Relaxed structures from a DFT study of the As vacancy at the extrinsic stacking fault on (111) in GaAs (F-43m)

They can include metastable forms, forms that only their symmetry keeps from distorting, and reference structures, such as a clean host or a free molecule. Many lattices were held, and may come from another functional. Learned potentials proposed many of the starting structures, and made any amorphous part.

A periodic cell with the fault and a point defect at one site (83 As and 84 Ga atoms, charge +1), relaxed in r2SCAN:
167
Lattice="12.0318 -6.9465 0 0 13.8931 0 0 0 22.9622" pbc="T T T"
As 10.025 -3.475 2.436
As 4.013 -0.006 2.435
As 8.024 -0.002 2.433
As 2.005 3.473 2.436
As 6.021 3.473 2.435
As 10.032 3.473 2.432
As 0 6.947 2.435
As 4.014 6.949 2.437
As 8.025 6.944 2.436
As 2.009 10.417 2.436
As 6.018 10.414 2.431
As 0 13.888 2.436
Ga 6.021 -1.164 3.245
Ga 10.028 -1.159 3.249
Ga -0.001 2.312 3.243
Ga 4.014 2.313 3.234
Ga 8.028 2.314 3.245
Ga 2.008 5.791 3.243
Ga 6.02 5.789 3.247
Ga 2.007 12.732 3.247
Ga 10.029 5.785 3.255
Ga 0.003 9.262 3.254
Ga 4.015 9.262 3.255
Ga 8.022 9.259 3.253
As 12.027 -4.634 5.703
As 6.022 -1.172 5.705
As 10.026 -1.158 5.708
As 4.018 2.311 5.701
As 8.037 2.316 5.705
As 2.004 5.794 5.703
As 6.028 5.788 5.707
As 10.034 5.784 5.716
As 0.004 9.264 5.715
As 4.017 9.258 5.716
As 8.021 9.256 5.715
As 2.011 12.724 5.707
Ga 8.028 -2.323 6.537
Ga 6.034 1.147 6.496
Ga 2.003 1.15 6.497
Ga 10.036 1.155 6.538
Ga 0.001 4.629 6.511
Ga 4.015 4.637 6.497
Ga 8.029 4.628 6.535
Ga 2.009 8.107 6.535
Ga 6.019 8.096 6.546
Ga 10.026 8.099 6.536
Ga 0.009 11.577 6.546
Ga 4.016 11.572 6.536
As 8.022 -2.323 9.011
As 12.016 -2.307 8.983
As 1.969 1.128 9
As 6.076 1.122 8.996
As 10.034 1.161 9.012
As 8.031 4.632 9.006
As 4.018 4.676 9
As 2.011 8.104 9.01
As 6.021 8.084 9.022
As 10.03 8.099 9.011
As 0.02 11.583 9.022
As 4.015 11.568 9.006
Ga 4.026 2.305 9.394
Ga 12.018 -4.602 9.808
Ga 10.018 -1.153 9.829
Ga 1.972 5.785 9.807
Ga 10.038 5.782 9.833
Ga 0.006 9.266 9.838
Ga 4.021 9.253 9.833
Ga 8.021 9.254 9.838
Ga 6.014 -1.192 9.854
Ga 8.049 2.333 9.853
Ga 6.045 5.777 9.879
Ga 2.029 12.715 9.88
As 12.016 -4.667 12.265
As 10.058 -1.176 12.277
As 6.009 -1.109 12.293
As 2.157 -1.001 12.316
As 7.976 2.298 12.292
As 5.957 5.58 12.316
As 2.029 5.818 12.264
As 10.032 5.785 12.282
As 7.983 9.221 12.289
As 0.02 9.314 12.289
As 4.016 9.258 12.282
Ga 9.993 -3.492 13.117
Ga 5.996 -3.446 13.114
Ga 8.057 -0.02 13.078
Ga 4.198 0.435 13.075
Ga 5.736 3.096 13.076
Ga 9.995 3.475 13.115
Ga 4.062 6.93 13.111
Ga 7.971 6.857 13.109
Ga 0.002 6.984 13.117
Ga 2.058 10.508 13.11
Ga 0.039 13.856 13.111
Ga 1.714 3.64 13.256
As 4.025 0.033 15.54
As 5.995 3.444 15.541
As 6.01 -3.458 15.575
As 10.02 -3.478 15.578
As 8.035 -0.008 15.553
As 2.017 3.467 15.638
As 10.011 3.47 15.577
As 8.007 6.933 15.572
As 12.024 6.94 15.574
As 0.001 6.955 15.578
As 4.013 6.956 15.574
As 2.009 10.439 15.572
Ga 12.01 -4.649 16.409
Ga 10.028 -1.158 16.398
Ga 2.016 -1.135 16.379
Ga 6.023 -1.136 16.384
Ga 8.006 2.299 16.384
Ga 12.03 2.331 16.39
Ga 2.011 5.817 16.409
Ga 6.002 5.769 16.379
Ga 10.015 5.783 16.398
Ga 4.01 9.276 16.397
Ga 8.007 9.256 16.389
Ga 4.058 2.289 16.463
As 2.014 -1.151 18.837
As 6.015 -1.151 18.84
As 10.026 -1.158 18.849
As 8.014 2.313 18.841
As 12.03 2.32 18.844
As 6.014 5.777 18.837
As 10.024 5.789 18.849
As 4.009 9.263 18.849
As 8.015 9.26 18.843
As 12.027 -4.633 18.859
As 3.999 2.322 18.895
As 2.003 5.793 18.859
Ga 4.014 -2.312 19.663
Ga 8.018 -2.315 19.66
Ga 12.028 -2.314 19.67
Ga 1.996 1.151 19.682
Ga 6.017 1.157 19.676
Ga 10.023 1.161 19.661
Ga 4.011 4.643 19.682
Ga 8.02 4.626 19.663
Ga 2.002 8.113 19.669
Ga 6.013 8.097 19.658
Ga 10.017 8.103 19.668
Ga 0.005 11.583 19.658
As 4.012 -2.317 22.119
As 8.021 -2.317 22.118
As 2.002 1.155 22.133
As 6.017 1.156 22.129
As 10.026 1.158 22.118
As -0.001 4.63 22.125
As 4.011 4.635 22.133
As 8.022 4.629 22.119
As 2.005 8.105 22.124
As 6.016 8.1 22.116
As 10.024 8.103 22.123
As 0.003 11.578 22.116
Ga 10.024 -3.474 22.939
Ga 4.011 -0.003 22.94
Ga 8.023 -0.002 22.938
Ga 2.005 3.473 22.941
Ga 6.019 3.473 22.939
Ga 10.03 3.473 22.935
Ga -0.001 6.948 22.938
Ga 8.021 6.944 22.939
Ga 12.028 6.943 22.941
Ga 4.012 6.951 22.942
Ga 2.007 10.421 22.939
Ga 6.017 10.417 22.933

A periodic cell with the fault and a point defect at one site (83 As and 84 Ga atoms, charge +1), relaxed in r2SCAN:
167
Lattice="12.0318 -6.9465 0 0 13.8931 0 0 0 22.9622" pbc="T T T"
As 12.026 -6.945 2.435
As 6.024 -3.474 2.441
As 10.018 -3.465 2.434
As 4.016 0.002 2.436
As 8.025 0.002 2.439
As 12.028 0.007 2.429
As 2.005 3.485 2.426
As 6.024 3.482 2.432
As 10.018 3.473 2.441
As 8.017 6.949 2.438
As 4.013 6.954 2.429
As 2.004 10.417 2.443
Ga 12.03 -4.621 3.219
Ga 2.005 -1.154 3.229
Ga 4.014 2.327 3.218
Ga 2.005 5.804 3.237
Ga 8.027 -4.635 3.268
Ga 6.024 -1.158 3.251
Ga 10.031 -1.152 3.258
Ga 8.015 2.312 3.268
Ga 12.024 2.318 3.253
Ga 6.012 5.796 3.257
Ga 10.019 5.789 3.25
Ga 4.018 9.265 3.252
As 8.039 -4.635 5.73
As 11.984 -4.589 5.705
As 6.032 -1.156 5.711
As 10.033 -1.152 5.716
As 8.004 2.312 5.73
As 12.026 2.312 5.712
As 4.058 2.358 5.704
As 2.005 5.812 5.691
As 6.01 5.795 5.716
As 10.011 5.789 5.711
As 4.016 9.259 5.712
As 2.005 12.708 5.727
Ga 2.006 1.194 6.142
Ga 4.042 -2.323 6.519
Ga 8.036 -2.318 6.546
Ga 10.015 1.16 6.546
Ga 8.007 4.629 6.546
Ga 12.002 4.622 6.52
Ga 2.006 8.117 6.54
Ga 6.028 8.107 6.545
Ga 6.015 1.135 6.588
Ga 0.02 4.679 6.562
Ga 3.992 4.679 6.56
Ga 10.028 8.08 6.588
As 10.239 -5.737 9.039
As 4.061 -2.314 8.992
As 8.021 -2.307 9.011
As 9.972 1.143 9.012
As 5.804 1.211 9.04
As 0.044 4.607 9.016
As 3.969 4.61 9.015
As 8.022 4.64 9.011
As 11.983 4.631 8.992
As 2.006 8.137 9.007
As 6.072 8.094 9.012
Ga 8.123 -4.631 9.828
Ga 10.044 -1.187 9.835
Ga 6.032 -1.098 9.844
Ga 0.477 2.264 9.782
Ga 3.539 2.268 9.783
Ga 7.921 2.316 9.828
Ga 11.998 2.291 9.839
Ga 2.005 5.829 9.822
Ga 6 5.762 9.834
Ga 10.011 5.848 9.843
Ga 4.046 9.24 9.84
Ga 2.006 12.362 9.969
As 0.045 2.314 12.24
As 3.964 2.315 12.242
As 8.037 -4.638 12.275
As 6.021 -1.158 12.286
As 10.035 -1.161 12.28
As 2.006 -1.146 12.333
As 8.004 2.31 12.274
As 12.022 2.31 12.285
As 2.005 5.779 12.281
As 6.006 5.787 12.28
As 10.021 5.789 12.286
As 4.021 9.258 12.286
Ga 12.006 -6.92 13.111
Ga 6.029 -3.475 13.103
Ga 10.049 -3.483 13.074
Ga 4.036 0.027 13.112
Ga 8.026 -0.003 13.108
Ga 5.991 3.465 13.074
Ga 10.013 3.472 13.103
Ga 0.009 6.936 13.11
Ga 3.999 6.937 13.111
Ga 8.015 6.942 13.109
Ga 2.004 10.389 13.119
Ga 2.004 3.466 13.154
As 6.022 -3.474 15.57
As 10.038 -3.48 15.553
As 0 0.003 15.576
As 4.011 0.003 15.577
As 8.025 -0.002 15.573
As 2.005 3.482 15.606
As 6.004 3.468 15.552
As 10.019 3.473 15.57
As 0 6.947 15.575
As 4.01 6.947 15.576
As 8.017 6.944 15.574
As 2.005 10.418 15.582
Ga 8.03 -4.63 16.386
Ga 2.005 -1.155 16.394
Ga 6.019 -1.158 16.392
Ga 10.03 -1.165 16.387
Ga 0 2.317 16.403
Ga 4.011 2.318 16.403
Ga 8.011 2.316 16.385
Ga 12.023 2.314 16.393
Ga 2.005 5.8 16.408
Ga 6.012 5.782 16.388
Ga 10.024 5.789 16.391
Ga 4.018 9.261 16.394
As 8.024 -4.629 18.842
As 2.004 -1.158 18.849
As 6.015 -1.157 18.848
As 10.025 -1.159 18.843
As 8.016 2.318 18.842
As 12.029 2.318 18.848
As 6.016 5.787 18.844
As 10.026 5.79 18.847
As 4.011 9.265 18.848
As 12.029 -4.631 18.855
As 4.012 2.316 18.855
As 2.004 5.795 18.859
Ga 10.024 -5.788 19.666
Ga 4.011 -2.314 19.666
Ga 8.021 -2.315 19.662
Ga 12.029 -2.313 19.664
Ga 2.006 1.159 19.664
Ga 6.017 1.158 19.666
Ga 10.022 1.159 19.656
Ga 4.011 4.634 19.664
Ga 8.021 4.632 19.661
Ga 12.029 4.632 19.665
Ga 2.005 8.111 19.668
Ga 6.018 8.105 19.657
As 10.024 -5.788 22.125
As 4.012 -2.315 22.126
As 8.02 -2.313 22.121
As 12.029 -2.312 22.121
As 2.005 1.159 22.122
As 6.017 1.158 22.125
As 10.023 1.16 22.116
As 4.012 4.636 22.121
As 8.021 4.634 22.121
As 12.028 4.631 22.125
As 2.004 8.11 22.126
As 6.018 8.107 22.117
Ga 6.019 -3.474 22.94
Ga 10.025 -3.471 22.934
Ga 0 0.002 22.933
Ga 4.011 0.002 22.934
Ga 8.023 0.001 22.94
Ga 12.028 0.005 22.932
Ga 2.005 3.478 22.927
Ga 6.016 3.476 22.933
Ga 10.022 3.473 22.941
Ga 8.019 6.949 22.94
Ga 4.013 6.953 22.933
Ga 2.004 10.426 22.94

A periodic cell with the fault and a point defect at one site (83 As and 84 Ga atoms, charge +1), relaxed in r2SCAN:
167
Lattice="12.0318 -6.9465 0 0 13.8931 0 0 0 22.9622" pbc="T T T"
As 10.025 -3.474 2.433
As 0 0 2.441
As 4.011 0 2.434
As 8.021 -0.003 2.439
As 2.007 3.472 2.432
As 6.02 3.474 2.429
As 10.023 3.47 2.444
As 0 6.943 2.441
As 4.011 6.944 2.439
As 8.02 6.946 2.434
As 2.008 10.417 2.444
As 6.011 10.421 2.428
Ga 8.018 -4.63 3.247
Ga 0 2.317 3.25
Ga 4.014 2.316 3.248
Ga 2.007 -1.158 3.251
Ga 6.015 -1.159 3.252
Ga 10.025 -1.161 3.254
Ga 8.018 2.313 3.255
Ga 2.007 5.785 3.254
Ga 6.017 5.787 3.252
Ga 10.025 5.788 3.251
Ga 0 9.26 3.253
Ga 4.013 9.259 3.255
As 6.015 -1.16 5.709
As 10.025 -1.164 5.712
As 0 2.314 5.708
As 4.013 2.315 5.709
As 8.019 2.31 5.711
As 2.007 5.783 5.712
As 6.017 5.786 5.709
As 10.025 5.786 5.709
As 0 9.255 5.709
As 4.013 9.257 5.711
As 8.019 9.261 5.708
As 2.007 12.732 5.709
Ga 8.018 -2.318 6.535
Ga 2.007 1.156 6.524
Ga 6.015 1.153 6.533
Ga 10.025 1.152 6.527
Ga 0.001 4.627 6.532
Ga 4.015 4.629 6.535
Ga 8.021 4.627 6.527
Ga 2.008 8.099 6.527
Ga 6.017 8.1 6.533
Ga 10.026 8.103 6.524
Ga 0.001 11.572 6.52
Ga 4.012 11.573 6.528
As 8.011 -2.317 9.011
As 10.024 1.149 8.999
As 2.01 1.154 9.003
As 6.018 1.154 9.007
As 0 4.632 9.01
As 4.019 4.629 9.011
As 8.013 4.621 9.003
As 2.008 8.096 8.999
As 6.013 8.101 9.007
As 10.021 8.101 9.003
As -0.001 11.563 8.995
As 4.018 11.568 9.003
Ga 6.008 -1.155 9.839
Ga 10.018 -1.163 9.823
Ga -0.001 2.31 9.798
Ga 4.017 2.313 9.822
Ga 8.025 2.307 9.828
Ga 2.013 5.783 9.823
Ga 6.022 5.792 9.838
Ga 10.024 5.777 9.789
Ga 0 9.245 9.81
Ga 4.006 9.254 9.828
Ga 8.014 9.26 9.822
Ga 2.006 12.723 9.79
As 5.998 -1.154 12.298
As 10.021 -1.156 12.28
As 0 2.341 12.294
As 4.025 2.313 12.279
As 8.026 2.308 12.283
As 9.979 5.743 12.273
As 2.013 5.791 12.28
As 6.034 5.792 12.298
As 0 9.237 12.262
As 4.006 9.256 12.284
As 8.007 9.26 12.279
As 2.054 12.689 12.273
Ga 0.001 13.855 12.705
Ga 9.997 -3.466 13.087
Ga 8.01 -0.004 13.113
Ga 10.045 3.422 13.129
Ga 2.035 3.481 13.087
Ga 6.029 3.474 13.113
Ga 0 6.931 13.108
Ga 4.022 6.944 13.114
Ga 1.986 10.369 13.131
Ga 6.002 10.421 13.113
Ga 4.009 0.022 13.158
Ga 8.023 6.968 13.156
As 9.978 -3.473 15.561
As 3.793 -0.053 15.609
As 7.963 0.01 15.579
As 12.03 -0.033 15.575
As 2.054 3.474 15.56
As 6.013 3.464 15.578
As 10.068 3.492 15.584
As 8.234 6.894 15.608
As 4.066 6.961 15.58
As 1.962 10.442 15.585
As 6.017 10.411 15.579
Ga 10.496 5.835 16.349
Ga 1.519 12.787 16.346
Ga 5.911 -1.158 16.395
Ga 9.989 -1.133 16.409
Ga 4.025 2.256 16.411
Ga 8.034 2.342 16.403
Ga 2.04 5.815 16.408
Ga 6.117 5.789 16.395
Ga 0.001 9.221 16.391
Ga 8.006 9.204 16.412
Ga 3.995 9.291 16.403
Ga 0.001 2.688 16.537
As 5.996 -1.151 18.844
As 6.034 5.796 18.844
As 10.073 5.79 18.81
As 1.956 12.737 18.807
As 10.015 -1.152 18.857
As -0.001 2.307 18.904
As 4.015 2.317 18.857
As 8.029 2.318 18.851
As 2.016 5.795 18.856
As -0.001 9.271 18.852
As 4.002 9.266 18.851
As 8.015 9.264 18.857
Ga 8.046 4.64 19.639
Ga 3.983 11.588 19.638
Ga 8.005 -2.311 19.667
Ga 2.03 1.13 19.674
Ga 6.021 1.161 19.673
Ga 10.035 1.169 19.676
Ga 4.025 4.635 19.666
Ga 0 4.665 19.683
Ga 1.996 8.116 19.676
Ga 6.01 8.108 19.673
Ga 10.001 8.078 19.674
Ga 0 11.584 19.717
As 10.028 -5.79 22.125
As 3.995 -2.307 22.104
As 8.013 -2.313 22.12
As 2.002 1.156 22.125
As 6.018 1.159 22.125
As 10.025 1.157 22.129
As 0 4.633 22.133
As 4.017 4.634 22.12
As 8.035 4.639 22.105
As 2.006 8.104 22.129
As 6.012 8.106 22.125
As 12.031 4.622 22.156
Ga 6.003 -3.467 22.93
Ga 10.019 -3.473 22.938
Ga 4.011 0.001 22.941
Ga 8.021 0 22.946
Ga 2.012 3.473 22.938
Ga 6.027 3.479 22.931
Ga 4.01 6.947 22.945
Ga 8.02 6.947 22.941
Ga 0 6.953 22.948
Ga 0 13.889 22.949
Ga 10.021 3.471 22.954
Ga 2.01 10.418 22.953

A periodic cell with the fault and a point defect at one site (83 As and 84 Ga atoms, charge +1), relaxed in r2SCAN:
167
Lattice="12.0318 -6.9465 0 0 13.8931 0 0 0 22.9622" pbc="T T T"
As 10.03 -3.469 2.442
As 4.018 -0.041 2.433
As 8.031 -0.002 2.437
As 1.975 3.499 2.433
As 6.071 3.504 2.428
As 10.035 3.47 2.444
As 12.017 6.937 2.413
As 4.015 6.955 2.438
As 8.024 6.954 2.443
As 2.011 10.419 2.442
As 6.022 -3.454 2.453
As 0.02 6.94 2.454
Ga 4.028 2.324 2.861
Ga 12.02 -4.66 3.236
Ga 1.975 12.739 3.236
Ga 8.022 -4.624 3.269
Ga 10.039 -1.152 3.263
Ga 6.045 -1.147 3.307
Ga 8.049 2.298 3.281
Ga 2.03 5.807 3.307
Ga 6.015 5.821 3.28
Ga 10.02 5.784 3.259
Ga 0.008 9.257 3.269
Ga 4.023 9.269 3.263
As 7.985 -4.588 5.722
As 12.018 -4.598 5.696
As 10.033 -1.156 5.714
As 5.955 -0.949 5.746
As 7.976 2.334 5.723
As 2.156 5.632 5.747
As 6.012 5.74 5.722
As 10.059 5.807 5.709
As 0.02 9.208 5.723
As 4.017 9.265 5.714
As 2.028 12.705 5.696
Ga 4.062 -2.3 6.544
Ga 7.97 -2.225 6.542
Ga 9.994 1.154 6.546
Ga 5.734 1.538 6.506
Ga 4.198 4.202 6.507
Ga 0.04 4.665 6.544
Ga 8.059 4.651 6.51
Ga 2.058 8.014 6.543
Ga 5.998 8.077 6.546
Ga 9.994 -5.77 6.55
Ga 0.001 11.539 6.55
Ga 1.716 0.99 6.687
As 10.019 -5.783 9.011
As 8.006 -2.302 9.004
As 12.025 -2.309 9.007
As 5.994 1.187 8.971
As 10.01 1.16 9.007
As 4.025 4.597 8.973
As 8.035 4.639 8.985
As 2.009 8.085 9.005
As 6.01 8.089 9.007
As 0.001 11.569 9.012
As 4.013 11.568 9.006
As 2.016 1.164 9.07
Ga 12.01 -4.613 9.841
Ga 10.014 -1.152 9.829
Ga 6.002 -1.137 9.812
Ga 8.005 2.332 9.815
Ga 12.029 2.299 9.822
Ga 2.016 5.767 9.812
Ga 6.023 5.767 9.815
Ga 10.027 5.789 9.83
Ga 4.009 9.249 9.829
Ga 8.006 9.268 9.822
Ga 2.01 12.707 9.841
Ga 4.057 2.341 9.894
As 8.015 -4.629 12.273
As 12.028 -4.629 12.289
As 10.024 -1.157 12.278
As 6.014 -1.145 12.268
As 3.999 2.31 12.324
As 8.014 2.319 12.27
As 12.03 2.311 12.274
As 2.014 5.783 12.268
As 6.014 5.782 12.27
As 10.026 5.79 12.279
As 4.009 9.261 12.278
As 2.004 12.732 12.289
Ga 6.012 -3.465 13.093
Ga 10.017 -3.471 13.103
Ga 4.011 -0.01 13.118
Ga 8.019 0.005 13.099
Ga 1.996 3.48 13.118
Ga 6.017 3.475 13.112
Ga 10.022 3.471 13.096
Ga 0.004 6.941 13.094
Ga 4.014 6.944 13.1
Ga 8.016 6.946 13.096
Ga 12.028 6.946 13.106
Ga 2.001 10.412 13.103
As 6.015 -3.469 15.565
As 10.023 -3.471 15.571
As 0 0.002 15.574
As 4.01 -0.002 15.583
As 8.021 0.004 15.57
As 2.002 3.477 15.583
As 6.018 3.477 15.579
As 10.027 3.474 15.566
As 0.002 6.946 15.565
As 4.012 6.948 15.57
As 8.02 6.949 15.566
As 2.004 10.419 15.572
Ga 8.018 -4.629 16.385
Ga 12.027 -4.628 16.392
Ga 6.02 -1.157 16.392
Ga 10.027 -1.154 16.388
Ga 4.011 2.318 16.39
Ga 8.025 2.318 16.392
Ga 12.031 2.314 16.386
Ga 2.006 5.795 16.392
Ga 6.018 5.794 16.392
Ga 10.025 5.79 16.386
Ga 4.012 9.265 16.388
Ga 2.003 12.734 16.392
As 8.02 -4.627 18.843
As 12.03 -4.628 18.848
As 2.005 -1.158 18.848
As 6.02 -1.157 18.848
As 10.028 -1.154 18.846
As 4.014 2.319 18.846
As 8.028 2.318 18.85
As 2.007 5.795 18.849
As 6.02 5.796 18.85
As 10.029 5.792 18.844
As 0.001 9.262 18.844
As 4.013 9.264 18.846
Ga 2.007 1.161 19.65
Ga 10.023 -5.786 19.658
Ga 4.013 -2.313 19.659
Ga 8.026 -2.314 19.663
Ga 6.021 1.16 19.654
Ga 10.032 1.159 19.668
Ga 0.003 4.635 19.659
Ga 4.014 4.637 19.655
Ga 8.025 4.635 19.659
Ga 2.008 8.11 19.663
Ga 6.019 8.111 19.667
Ga 0 11.576 19.659
As 10.024 -5.786 22.118
As 8.028 -2.313 22.124
As 12.029 -2.309 22.123
As 2.005 1.158 22.112
As 6.028 1.158 22.117
As 10.037 1.156 22.13
As 4.016 4.642 22.117
As 8.035 4.64 22.122
As 2.01 8.109 22.124
As 6.02 8.115 22.129
As 0.001 11.574 22.118
As 4.014 11.572 22.123
Ga 10.029 -3.475 22.943
Ga 4.015 0.001 22.904
Ga 8.033 -0.001 22.942
Ga 2.009 3.477 22.904
Ga 6.026 3.479 22.904
Ga 10.033 3.47 22.946
Ga 12.029 6.945 22.917
Ga 4.016 6.957 22.942
Ga 8.021 6.954 22.946
Ga 2.005 10.423 22.944
Ga 6.025 -3.462 22.953
Ga 0.014 6.949 22.953

A periodic cell with the fault and a point defect at one site (83 As and 84 Ga atoms, charge +1), relaxed in r2SCAN:
167
Lattice="12.0318 -6.9465 0 0 13.8931 0 0 0 22.9622" pbc="T T T"
Ga 10.051 -3.456 0.034
Ga 4.038 -0.015 0.008
Ga 2.005 3.504 0.008
Ga 2.032 10.433 0.033
As 6.021 -3.472 2.441
As 8.039 -0.058 2.446
As 10.045 3.434 2.42
As 6.042 3.488 2.44
As 0.004 6.95 2.441
As 3.97 6.989 2.445
As 7.997 6.982 2.42
As 10.18 -3.635 2.474
As 3.964 0.02 2.451
As 1.999 3.421 2.451
As 1.942 10.633 2.473
Ga 1.72 -0.769 3.223
Ga 0.193 1.871 3.222
Ga 4.042 2.333 3.247
Ga 8.062 -4.593 3.265
Ga 10.077 -1.251 3.261
Ga 5.982 -1.161 3.265
Ga 8.016 2.271 3.27
Ga 1.986 5.76 3.265
Ga 5.976 5.806 3.269
Ga 0.053 9.278 3.265
Ga 3.956 9.351 3.26
Ga 9.708 5.604 3.404
As 8.02 -4.629 5.713
As 6.01 -1.153 5.712
As 10.03 -1.175 5.709
As 1.982 -1.118 5.678
As 0.023 2.275 5.678
As 4.002 2.309 5.71
As 8.023 2.304 5.717
As 2.008 5.78 5.713
As 6.007 5.795 5.717
As 0.002 9.259 5.713
As 3.997 9.272 5.708
As 10.037 5.795 5.769
Ga 10.037 -5.752 6.546
Ga 3.993 -2.3 6.507
Ga 8.017 -2.315 6.54
Ga 10.034 1.146 6.535
Ga 6.002 1.161 6.542
Ga 0.005 4.607 6.508
Ga 4.007 4.616 6.542
Ga 2.004 8.099 6.54
Ga 6.01 8.115 6.535
Ga 0.037 11.568 6.545
Ga 2.001 1.155 6.589
Ga 7.994 4.615 6.551
As 10.029 -5.787 9.01
As 4 -2.308 8.985
As 8.018 -2.313 9.005
As 2.012 1.161 9.041
As 6.016 1.159 9.007
As 10.03 1.152 9.002
As 0.001 4.618 8.986
As 4.012 4.63 9.008
As 8.02 4.63 9.013
As 2.005 8.1 9.005
As 6.013 8.11 9.002
As 0.003 11.578 9.009
Ga 8.019 -4.628 9.824
Ga 2.007 -1.158 9.836
Ga 6.008 -1.159 9.819
Ga 10.031 -1.165 9.817
Ga 0.001 2.317 9.837
Ga 4.019 2.32 9.84
Ga 8.024 2.308 9.825
Ga 2.001 5.782 9.819
Ga 6.01 5.795 9.825
Ga 10.028 5.789 9.825
Ga 0.001 9.259 9.824
Ga 4.006 9.27 9.817
As 8.022 -4.628 12.276
As 2.008 -1.159 12.286
As 6.015 -1.158 12.273
As 10.03 -1.159 12.272
As 0 2.319 12.286
As 4.015 2.319 12.289
As 8.024 2.316 12.277
As 2.004 5.789 12.273
As 6.018 5.792 12.277
As 10.028 5.79 12.277
As 0.002 9.261 12.276
As 4.012 9.266 12.272
Ga 6.016 -3.472 13.099
Ga 10.026 -3.471 13.102
Ga 0.002 0.001 13.099
Ga 4.014 0.001 13.104
Ga 8.023 -0.002 13.092
Ga 2.007 3.477 13.104
Ga 6.021 3.476 13.102
Ga 10.03 3.473 13.097
Ga 0.001 6.946 13.099
Ga 4.009 6.949 13.092
Ga 8.022 6.95 13.097
Ga 2.007 10.418 13.101
As 6.018 -3.47 15.572
As 10.028 -3.468 15.573
As 0.005 0.003 15.57
As 4.018 0.002 15.576
As 8.025 0 15.566
As 2.01 3.48 15.576
As 6.023 3.478 15.572
As 10.03 3.474 15.569
As 0.003 6.947 15.572
As 4.012 6.95 15.566
As 8.023 6.95 15.569
As 2.01 10.419 15.572
Ga 8.024 -4.627 16.386
Ga 2.01 -1.156 16.382
Ga 6.024 -1.157 16.394
Ga 10.029 -1.153 16.391
Ga 0.004 2.32 16.382
Ga 4.017 2.32 16.386
Ga 8.025 2.314 16.385
Ga 2.01 5.797 16.395
Ga 6.017 5.794 16.385
Ga 10.03 5.791 16.376
Ga 0.004 9.264 16.386
Ga 4.016 9.263 16.39
As 8.018 -4.623 18.848
As 2.017 -1.158 18.843
As 0.005 2.327 18.844
As 4.026 2.325 18.847
As 8.024 2.313 18.844
As 6.014 5.794 18.843
As 10.027 5.79 18.838
As 0.004 9.257 18.849
As 4.017 9.265 18.849
As 6.028 -1.159 18.856
As 10.032 -1.153 18.85
As 2.009 5.801 18.856
Ga 10.029 -5.784 19.629
Ga 2.016 1.165 19.629
Ga 8.018 4.63 19.642
Ga 0.005 11.579 19.629
Ga 4.023 -2.315 19.667
Ga 8.037 -2.313 19.68
Ga 6.024 1.155 19.671
Ga 10.027 1.161 19.668
Ga 0.006 4.643 19.668
Ga 4.011 4.64 19.67
Ga 2.015 8.117 19.68
Ga 6.018 8.104 19.668
As 9.994 -5.763 22.12
As 4.02 -2.315 22.125
As 8.041 -2.321 22.142
As 2.059 1.189 22.115
As 6.023 1.155 22.131
As 10.032 1.157 22.129
As 0.004 4.639 22.126
As 4.011 4.638 22.13
As 8.004 4.621 22.101
As 2.01 8.125 22.142
As 6.017 8.11 22.128
As 0.006 11.539 22.121
Ga 0.015 0.011 22.551
Ga 6.007 3.468 22.949
Ga 9.994 3.477 22.921
Ga 8.007 6.918 22.921
Ga 6.027 -3.467 22.95
Ga 8.028 -0.003 22.955
Ga 0.011 6.954 22.951
Ga 4.01 6.954 22.955
